Relaxed point defects in Y2Pt2O7 (Fd-3m)

Each is one defect in a periodic cell, named by the atoms that it adds and removes. Nearby atoms may have rearranged, and its site needn't be the most stable one. Unless it was free, the lattice is the bulk crystal's, which may come from another functional.

One O vacancy (O111Pt32Y32, charge +2), loosely relaxed in r2SCAN:
175
Lattice="-10.1853 0 10.1853 0 10.1853 10.1853 -10.1853 10.1853 0" pbc="T T T"
O -1.528 1.273 1.274
O -3.804 3.461 1.277
O -6.723 6.382 1.277
O -8.913 8.656 1.273
Pt -5.088 2.545 2.545
Pt -7.641 5.099 2.545
Y -2.571 5.117 2.545
Y -5.069 7.615 2.545
Pt -10.182 7.659 2.542
Pt -12.713 10.19 2.542
Y -0.096 2.641 2.642
Y -7.546 10.091 2.641
O -3.805 1.277 3.463
O -8.909 6.381 3.464
O -4.171 3.821 3.821
O -1.288 3.833 3.833
O -6.365 6.018 3.821
O -9.251 8.921 3.811
O -6.354 8.899 3.832
O -11.453 11.122 3.813
O -8.914 11.46 4.075
O -3.82 6.366 4.171
Pt -7.641 2.545 5.098
Y -2.572 2.545 5.118
Pt -5.095 5.092 5.091
Y 0 5.117 5.118
Pt -12.727 7.645 5.087
Y -7.641 7.614 5.117
Pt -10.182 10.19 5.073
Y -5.069 10.187 5.117
O -6.365 3.821 6.015
O -11.448 8.923 6.006
O -8.909 9.266 6.35
O -6.722 11.454 6.35
O -6.723 1.277 6.381
O -8.909 3.462 6.381
O -3.82 4.17 6.366
O -11.815 6.366 6.366
O -8.922 6.365 6.366
O -6.015 6.366 6.366
O -1.625 6.366 6.366
O -14.006 8.555 6.366
O -3.82 8.559 6.366
O -14.006 11.448 6.366
O -11.103 11.462 6.351
O -8.917 13.647 6.351
O -6.365 8.91 6.715
O -11.461 14.006 6.716
Y -5.069 2.546 7.614
Pt -12.726 5.086 7.645
Y -7.641 5.117 7.614
Pt -15.285 7.645 7.645
Y -10.185 7.645 7.645
Pt -5.095 7.64 7.64
Y 0 7.614 7.614
Y -12.726 10.186 7.645
Pt -7.641 10.186 7.633
Y -2.572 10.186 7.614
Pt -10.185 12.731 7.634
Y -5.099 12.731 7.645
Pt -12.731 15.277 7.64
Y -7.64 15.272 7.645
Pt -10.182 2.542 7.659
Pt -17.83 10.19 7.658
O -14.005 6.366 8.557
O -3.82 6.366 8.561
O -8.913 11.458 8.556
O -8.913 1.273 8.657
O -9.251 3.81 8.921
O -6.353 3.834 8.899
O -11.447 6.007 8.924
O -6.365 6.717 8.91
O -14.365 8.924 8.924
O -11.46 8.911 8.911
O -8.557 8.908 8.908
O -4.17 8.91 8.91
O -1.287 8.899 8.899
O -16.56 11.122 8.92
O -6.362 11.104 8.908
O -11.463 11.816 8.908
O -13.656 14.007 8.911
O -9.269 14.009 8.908
O -6.365 14.006 8.911
O -11.461 16.203 8.911
O -8.908 6.35 9.269
O -14.021 11.463 9.269
O -3.804 11.454 9.269
O -8.917 16.567 9.269
Y -7.544 2.641 10.091
Y -0.095 10.091 10.09
Pt -12.712 2.541 10.19
Pt -10.181 5.072 10.19
Y -5.068 5.117 10.186
Y -12.726 7.645 10.186
Pt -7.641 7.633 10.186
Y -2.572 7.614 10.187
Pt -17.83 7.659 10.189
Pt -15.299 10.19 10.19
Y -10.184 10.187 10.187
Pt -5.087 10.186 10.186
Pt -12.738 12.731 10.187
Y -7.641 12.73 10.187
Pt -10.185 15.284 10.186
Y -5.099 15.272 10.186
O -11.449 3.809 11.12
O -16.563 8.924 11.12
O -6.362 8.908 11.102
O -11.464 14.009 11.102
O -14.005 6.365 11.449
O -8.913 4.072 11.459
O -11.102 6.35 11.462
O -6.722 6.35 11.454
O -8.913 8.553 11.458
O -14.022 9.267 11.462
O -3.804 9.267 11.454
O -16.297 11.459 11.458
O -11.816 11.458 11.459
O -8.913 11.458 11.459
O -6.009 11.458 11.458
O -14.021 13.647 11.455
O -8.913 14.36 11.458
O -14.005 16.551 11.468
O -11.103 16.567 11.455
O -11.464 8.907 11.814
O -16.56 13.996 11.797
O -6.362 14.009 11.815
O -11.451 19.106 11.797
Pt -10.185 7.633 12.731
Y -5.099 7.645 12.731
Pt -12.739 10.186 12.731
Y -7.641 10.187 12.73
Pt -15.298 12.727 12.727
Y -10.184 12.73 12.73
Pt -17.829 15.259 12.727
Y -12.726 15.272 12.731
O -8.917 6.351 13.649
O -14.021 11.455 13.649
O -11.461 6.717 14.006
O -13.656 8.911 14.006
O -9.269 8.908 14.009
O -6.366 8.912 14.006
O -11.464 11.104 14.009
O -16.561 11.798 13.996
O -6.362 11.816 14.009
O -18.76 13.999 13.999
O -14.365 13.993 13.994
O -11.46 14.006 14.006
O -8.557 14.009 14.009
O -16.564 16.193 13.993
O -11.448 16.912 13.994
O -13.646 19.109 13.993
O -8.913 11.458 14.362
O -14.006 16.551 14.361
Pt -12.731 7.64 15.276
Y -7.64 7.645 15.272
Pt -10.185 10.186 15.284
Y -5.1 10.186 15.272
Pt -17.83 12.727 15.259
Y -12.726 12.731 15.272
Pt -15.285 15.272 15.272
Y -10.186 15.272 15.272
O -11.461 8.91 16.201
O -16.563 13.993 16.192
O -8.917 9.267 16.566
O -14.006 11.468 16.551
O -11.103 11.455 16.566
O -14.005 14.359 16.551
O -19.089 16.551 16.551
O -16.196 16.552 16.551
O -11.448 13.993 16.911
O -16.563 19.109 16.91
O -11.45 11.797 19.106
O -13.646 13.993 19.109
O -16.563 16.912 19.109
O -18.761 19.105 19.105

One interstitial Y atom (O112Pt32Y33, charge +3), loosely relaxed in r2SCAN:
177
Lattice="-10.1853 0 10.1853 0 10.1853 10.1853 -10.1853 10.1853 0" pbc="T T T"
Pt -2.551 2.557 0.005
Y -5.097 5.088 0.018
Pt -7.628 7.634 0.005
O -1.609 1.292 1.271
O -3.828 3.462 1.282
O -6.721 6.357 1.281
O -8.893 8.575 1.27
Pt -2.507 0.038 2.546
Pt -10.147 7.678 2.546
Y -0.039 2.524 2.554
Y -2.564 5.088 2.551
Y -5.097 7.621 2.551
Y -7.661 10.146 2.554
O -3.826 1.263 3.466
O -8.922 6.359 3.466
O -4.184 3.81 3.829
O -1.296 3.815 3.825
O -6.375 6.003 3.829
O -9.261 8.907 3.847
O -6.371 8.889 3.825
O -11.464 11.111 3.847
O -3.828 6.357 4.176
O -8.931 11.439 4.206
Y -2.566 2.547 5.092
Y -10.17 5.072 5.133
Pt -5.098 5.087 5.097
Y -0.039 5.085 5.115
Y -7.639 7.619 5.092
Pt -2.551 7.634 5.082
Y -5.101 10.146 5.115
Y -15.299 10.201 5.133
Pt -10.202 10.168 5.114
Pt -7.67 12.701 5.124
O -6.372 3.813 6.017
O -11.488 8.882 6.006
O -1.609 6.368 6.347
O -3.816 8.575 6.347
O -6.72 1.269 6.37
O -8.916 3.463 6.37
O -3.826 4.172 6.375
O -11.829 6.352 6.353
O -8.922 6.362 6.375
O -6.011 6.359 6.376
O -14.018 8.539 6.353
O -8.936 9.248 6.39
O -14.008 11.449 6.376
O -11.121 11.434 6.39
O -6.752 11.439 6.385
O -8.931 13.618 6.385
O -6.393 8.907 6.714
O -11.463 13.977 6.714
Pt -10.19 2.545 7.644
Y -7.679 5.071 7.623
Pt -2.507 5.093 7.601
Y -10.195 7.633 7.649
Pt -5.093 7.678 7.6
Pt -17.826 10.181 7.644
Y -12.737 10.176 7.649
Y -15.299 12.692 7.623
Pt -12.733 5.097 7.659
Pt -15.273 7.637 7.658
Pt -7.661 10.168 7.656
Pt -10.202 12.71 7.656
Y -5.101 12.709 7.679
Y -7.661 15.27 7.679
O -3.722 6.464 8.478
O -8.912 1.274 8.557
O -14 6.371 8.574
O -8.936 11.434 8.575
O -9.275 3.815 8.922
O -6.358 3.827 8.911
O -11.448 6.023 8.902
O -6.363 6.747 8.884
O -14.349 8.923 8.901
O -11.458 8.913 8.912
O -8.552 8.882 8.943
O -4.174 8.95 8.874
O -1.251 8.935 8.89
O -16.555 11.097 8.922
O -6.394 11.112 8.918
O -11.488 11.82 8.942
O -13.626 14.008 8.885
O -9.26 13.977 8.917
O -6.371 14 8.936
O -11.421 16.199 8.875
O -3.817 11.477 9.249
O -8.893 16.554 9.248
O -8.899 6.352 9.284
O -14.018 11.472 9.284
Y -4.979 5.208 9.776
Y -2.487 7.699 10.126
Pt -5.093 10.224 10.146
Pt -10.147 15.278 10.146
Y -10.164 0.021 10.172
Y -7.664 2.521 10.16
Pt -10.205 5.097 10.187
Y -12.736 7.634 10.19
Pt -7.631 7.62 10.205
Pt -15.273 10.166 10.187
Y -10.195 10.176 10.191
Pt -12.751 12.74 10.205
Y -7.638 12.732 10.205
O -11.48 3.832 11.105
O -16.538 8.891 11.105
O -6.364 8.941 11.079
O -11.429 14.007 11.079
O -3.721 9.345 11.36
O -11.023 16.649 11.361
O -8.977 4.157 11.465
O -6.702 6.3 11.523
O -14.006 6.364 11.46
O -11.12 6.371 11.454
O -8.899 8.539 11.472
O -13.999 9.249 11.453
O -16.211 11.394 11.465
O -8.921 11.449 11.462
O -6.011 11.449 11.466
O -19.093 11.462 11.472
O -11.829 11.472 11.472
O -14.069 13.666 11.524
O -8.921 14.357 11.465
O -14.006 16.549 11.46
O -11.447 8.923 11.803
O -6.375 13.995 11.823
O -11.421 19.135 11.812
O -16.709 13.846 11.902
Y -4.978 8.049 12.617
Y -12.321 15.393 12.617
Pt -10.204 7.638 12.727
Pt -12.733 10.166 12.727
Pt -5.098 12.727 12.737
Y -15.277 15.278 12.732
Pt -7.643 15.272 12.737
Pt -7.79 5.041 12.783
Y -7.679 10.201 12.753
Pt -15.329 12.58 12.783
Y -10.169 12.691 12.753
O -8.977 6.359 13.665
O -14.011 11.394 13.665
O -11.479 6.721 13.993
O -13.651 8.891 13.992
O -9.275 8.902 14.01
O -6.358 8.913 13.997
O -11.468 11.097 14.009
O -16.593 11.712 14.047
O -6.371 11.809 14.011
O -18.846 13.963 14.047
O -11.458 14.013 13.997
O -8.564 13.999 14.011
O -11.43 16.932 14.002
O -13.625 19.126 14.003
O -14.449 13.846 14.163
O -16.708 16.109 14.162
O -14.07 16.486 14.343
O -8.916 11.454 14.36
Y -7.664 7.665 15.303
Pt -10.19 10.181 15.28
Y -12.705 12.707 15.303
Pt -7.642 12.728 15.282
Pt -12.751 17.805 15.27
Pt -15.329 15.226 15.43
O -11.461 8.909 16.188
O -16.593 13.963 16.3
O -14.018 11.462 16.547
O -19.093 16.538 16.548
O -8.912 9.266 16.551
O -11.103 11.459 16.551
O -14.012 14.343 16.617
O -16.211 16.545 16.616
O -11.468 14 16.914
O -16.555 19.088 16.914
Y -10.164 7.653 17.803
Y -12.718 10.207 17.803
O -11.461 11.823 19.101
O -13.651 14.018 19.119
O -16.539 16.906 19.118
O -18.735 19.095 19.101

One Y vacancy (O112Pt32Y31, charge -3), loosely relaxed in r2SCAN:
175
Lattice="-10.1853 0 10.1853 0 10.1853 10.1853 -10.1853 10.1853 0" pbc="T T T"
Pt -2.566 2.566 0
Y -5.093 5.093 0
Pt -7.62 7.619 0
O -3.835 3.483 1.29
O -6.701 6.35 1.291
O -1.724 1.37 1.37
O -8.815 8.458 1.37
Y -0.049 2.457 2.457
Y -7.729 10.136 2.456
Pt -2.566 0 2.565
Pt -5.099 2.557 2.557
Pt -7.628 5.086 2.557
Y -2.54 5.086 2.551
Pt -10.185 7.62 2.565
Y -5.1 7.646 2.551
O -3.835 1.291 3.485
O -8.894 6.351 3.485
O -4.171 3.827 3.827
O -1.275 3.822 3.821
O -6.358 6.017 3.827
O -6.365 8.912 3.82
O -9.282 8.887 3.857
O -11.484 11.09 3.858
O -3.813 6.373 4.184
O -8.93 11.442 4.183
Y -5.093 0 5.092
Pt -7.628 2.557 5.086
Y -2.54 2.552 5.086
Y -10.185 5.093 5.093
Pt -5.083 5.102 5.102
Y 0 5.093 5.093
Y -7.634 7.646 5.086
Pt -10.194 10.177 5.107
Y -5.093 10.185 5.093
Pt -7.65 12.721 5.079
O -6.358 3.827 6.014
O -11.47 8.901 6.024
O -6.701 1.291 6.35
O -8.895 3.482 6.351
O -3.813 4.182 6.372
O -11.802 6.37 6.369
O -8.909 6.368 6.369
O -6.001 6.373 6.373
O -1.616 6.369 6.369
O -14.001 8.567 6.369
O -3.815 8.567 6.371
O -8.913 9.257 6.377
O -14.002 11.461 6.369
O -11.112 11.458 6.377
O -6.724 11.455 6.364
O -8.915 13.645 6.365
O -6.365 8.915 6.724
O -11.456 14.005 6.724
Pt -7.62 0 7.62
Pt -10.186 2.566 7.62
Y -5.1 2.551 7.646
Y -7.634 5.086 7.646
Y -10.186 7.635 7.635
Pt -5.079 7.65 7.65
Y -12.735 10.184 7.635
Pt -7.64 10.185 7.64
Pt -10.186 12.73 7.64
Pt -12.721 15.292 7.65
O -8.815 1.37 8.459
O -14.001 6.37 8.568
O -3.814 6.371 8.569
O -8.917 11.454 8.561
O -1.361 8.825 8.824
O -6.365 3.821 8.911
O -9.282 3.857 8.887
O -11.47 6.027 8.901
O -6.364 6.726 8.915
O -14.345 8.901 8.901
O -11.456 8.915 8.914
O -8.562 8.917 8.917
O -4.183 8.93 8.93
O -16.514 11.09 8.887
O -6.378 11.114 8.913
O -11.454 11.811 8.917
O -13.647 14.006 8.915
O -9.259 13.993 8.913
O -6.369 14.002 8.909
O -11.441 16.189 8.929
O -8.914 6.378 9.259
O -13.993 11.457 9.258
O -3.858 11.485 9.283
O -8.886 16.513 9.282
Y -7.729 2.456 10.136
Pt -10.195 5.107 10.176
Y -5.093 5.093 10.185
Y -12.735 7.635 10.184
Pt -7.64 7.64 10.185
Pt -15.263 10.176 10.176
Y -10.185 10.185 10.185
Pt -5.108 10.195 10.194
Pt -12.731 12.73 10.185
Y -7.636 12.735 10.186
Pt -10.176 15.263 10.194
Y -12.642 17.914 10.234
O -11.484 3.858 11.088
O -16.513 8.886 11.088
O -6.378 8.914 11.112
O -11.457 13.993 11.112
O -8.93 4.182 11.441
O -16.187 11.441 11.441
O -14.002 6.368 11.461
O -11.112 6.378 11.457
O -6.724 6.365 11.455
O -8.917 8.56 11.454
O -13.993 9.257 11.457
O -3.857 9.281 11.484
O -19.01 11.546 11.546
O -11.809 11.453 11.453
O -8.914 11.456 11.456
O -6.026 11.47 11.469
O -14.006 13.645 11.455
O -8.901 14.344 11.469
O -14.006 16.549 11.46
O -11.089 16.514 11.483
O -11.454 8.917 11.809
O -16.557 14 11.801
O -6.37 14.001 11.802
O -11.556 18.999 11.911
Pt -7.65 5.079 12.721
Pt -10.185 7.641 12.73
Pt -12.73 10.185 12.73
Y -7.635 10.187 12.735
Pt -15.292 12.721 12.721
Y -10.185 12.735 12.735
Y -12.737 15.285 12.724
Y -15.271 17.82 12.725
O -8.915 6.365 13.647
O -14.006 11.456 13.647
O -11.456 6.726 14.005
O -13.647 8.916 14.006
O -9.258 8.913 13.993
O -6.369 8.91 14.001
O -11.458 11.114 13.993
O -16.556 11.804 14
O -6.369 11.804 14.001
O -18.755 14.002 14.001
O -14.37 13.998 13.998
O -11.462 14.002 14.001
O -8.569 14.001 14.001
O -16.558 16.189 13.998
O -11.475 16.888 14.02
O -13.67 19.08 14.02
O -8.901 11.469 14.346
O -14.012 16.543 14.356
Pt -12.721 7.65 15.292
Pt -10.177 10.194 15.263
Y -12.737 12.725 15.285
Pt -15.288 15.268 15.268
Y -17.831 17.819 15.285
Pt -12.743 17.813 15.284
O -11.441 8.929 16.187
O -16.558 13.998 16.186
O -8.886 9.28 16.513
O -14.006 11.459 16.55
O -11.088 11.484 16.514
O -14.012 14.354 16.543
O -19.096 16.549 16.549
O -16.2 16.544 16.543
O -11.476 14.02 16.886
O -16.536 19.08 16.885
Y -15.271 12.725 17.819
Y -17.831 15.285 17.819
Pt -12.743 15.285 17.813
Pt -15.272 17.813 17.813
Y -12.642 10.235 17.914
Y -20.322 17.913 17.914
O -11.556 11.913 19
O -18.647 19.001 19
O -13.67 14.021 19.08
O -16.536 16.888 19.08

Y in place of one Pt atom (O112Pt31Y33, charge -1), loosely relaxed in r2SCAN:
176
Lattice="-10.1853 0 10.1853 0 10.1853 10.1853 -10.1853 10.1853 0" pbc="T T T"
Y 0.001 0.001 0.001
Pt -2.539 2.544 0.011
Y -5.091 5.095 0.007
Pt -7.641 7.646 0.011
O -1.61 1.27 1.271
O -3.814 3.461 1.285
O -6.722 6.372 1.285
O -8.915 8.574 1.271
Pt -2.539 0.011 2.544
Pt -5.094 2.548 2.548
Pt -7.637 5.092 2.548
Y -2.547 5.092 2.545
Pt -10.174 7.646 2.544
Y -5.093 7.638 2.546
O -3.813 1.285 3.464
O -8.9 6.372 3.464
O -4.175 3.82 3.82
O -1.281 3.816 3.815
O -6.365 6.012 3.821
O -9.261 8.909 3.824
O -6.37 8.904 3.815
O -11.461 11.111 3.824
O -8.923 11.447 4.139
O -3.822 6.363 4.173
Y -5.09 0.006 5.095
Pt -7.638 2.548 5.092
Y -2.547 2.545 5.092
Y -10.179 5.095 5.095
Pt -5.094 5.091 5.092
Y -0.008 5.089 5.089
Y -7.64 7.638 5.092
Pt -2.55 7.635 5.092
Pt -12.703 7.667 5.072
Pt -10.186 10.184 5.092
Y -5.097 10.177 5.089
Pt -7.668 12.702 5.111
O -6.365 3.82 6.01
O -11.449 8.921 6.045
O -6.737 11.407 6.346
O -8.963 13.631 6.347
O -6.722 1.285 6.373
O -8.901 3.462 6.372
O -3.822 4.171 6.363
O -11.808 6.352 6.352
O -8.906 6.368 6.369
O -6.012 6.363 6.363
O -1.631 6.365 6.365
O -14.018 8.561 6.352
O -3.82 8.552 6.365
O -8.911 9.258 6.359
O -14.002 11.465 6.369
O -11.11 11.459 6.359
O -6.373 8.898 6.72
O -11.472 13.997 6.72
Pt -7.641 0.011 7.646
Pt -10.175 2.544 7.646
Y -5.094 2.545 7.638
Y -7.64 5.092 7.638
Pt -2.55 5.091 7.635
Y -10.193 7.636 7.637
Pt -5.094 7.635 7.635
Y 0.001 7.636 7.637
Y -12.734 10.178 7.637
Pt -7.647 10.172 7.64
Y -2.548 10.186 7.637
Pt -10.198 12.723 7.64
Pt -12.703 5.072 7.668
Pt -15.298 7.668 7.668
O -8.915 1.271 8.576
O -14.018 6.352 8.562
O -3.82 6.365 8.554
O -8.914 11.457 8.556
O -9.261 3.823 8.91
O -6.37 3.816 8.904
O -11.45 6.046 8.922
O -6.373 6.722 8.899
O -14.326 8.921 8.922
O -11.458 8.913 8.913
O -8.578 8.913 8.913
O -4.174 8.91 8.91
O -1.274 8.911 8.911
O -16.547 11.111 8.91
O -6.374 11.101 8.912
O -11.458 11.795 8.913
O -13.651 13.996 8.898
O -9.272 13.997 8.912
O -6.359 14.012 8.938
O -11.461 16.198 8.91
O -8.912 6.359 9.261
O -14.011 11.459 9.26
O -3.814 11.457 9.271
O -8.914 16.557 9.271
Pt -10.187 5.091 10.184
Y -5.097 5.088 10.177
Y -12.734 7.636 10.178
Pt -7.647 7.64 10.173
Y -2.548 7.637 10.186
Pt -15.279 10.184 10.184
Y -10.188 10.183 10.183
Pt -5.094 10.184 10.184
Y -17.824 12.732 10.191
Pt -12.731 12.723 10.173
Y -7.638 12.732 10.184
Pt -10.186 15.277 10.184
O -11.461 3.824 11.109
O -16.547 8.91 11.109
O -6.374 8.912 11.099
O -11.458 13.997 11.098
O -8.923 4.139 11.447
O -6.738 6.346 11.407
O -16.231 11.448 11.448
O -14.024 13.631 11.408
O -14.013 16.542 11.43
O -14.002 6.368 11.465
O -11.11 6.359 11.459
O -8.914 8.554 11.457
O -14.011 9.258 11.459
O -3.813 9.268 11.457
O -19.1 11.456 11.457
O -11.815 11.456 11.457
O -8.913 11.457 11.459
O -6.012 11.458 11.459
O -8.912 14.357 11.458
O -11.101 16.557 11.457
O -11.458 8.912 11.793
O -16.54 14.016 11.807
O -6.367 14.003 11.814
O -11.458 19.097 11.813
Pt -7.669 5.111 12.702
Pt -10.198 7.64 12.723
Y -17.824 10.191 12.732
Pt -12.731 10.172 12.723
Y -7.638 10.183 12.733
Y -20.365 12.732 12.732
Pt -15.259 12.702 12.702
Y -10.188 12.732 12.733
Y -12.737 15.277 12.734
Y -15.279 17.818 12.735
O -8.963 6.347 13.633
O -14.023 11.408 13.634
O -14.237 13.916 13.916
O -16.64 16.318 13.916
O -11.472 6.721 13.997
O -13.651 8.898 13.997
O -9.272 8.912 13.997
O -6.359 8.938 14.011
O -11.459 11.101 13.997
O -16.539 11.809 14.016
O -6.367 11.816 14.004
O -18.749 14.016 14.017
O -11.433 14.012 14.011
O -8.557 14.004 14.004
O -11.408 16.924 14.023
O -13.634 19.148 14.024
O -13.916 16.64 14.233
O -8.912 11.458 14.359
Pt -10.186 10.184 15.277
Y -12.737 12.734 15.277
Y -15.275 15.281 15.281
Y -17.821 17.818 15.277
O -11.46 8.91 16.196
O -16.64 13.917 16.318
O -14.013 11.429 16.543
O -19.126 16.542 16.543
O -8.913 9.268 16.557
O -11.101 11.457 16.557
O -13.915 14.232 16.64
O -16.324 16.64 16.64
O -11.408 14.023 16.922
O -16.533 19.147 16.922
Y -15.279 12.735 17.819
Y -17.822 15.276 17.818
O -11.458 11.815 19.097
O -13.634 14.024 19.148
O -16.533 16.924 19.148
O -18.743 19.098 19.098
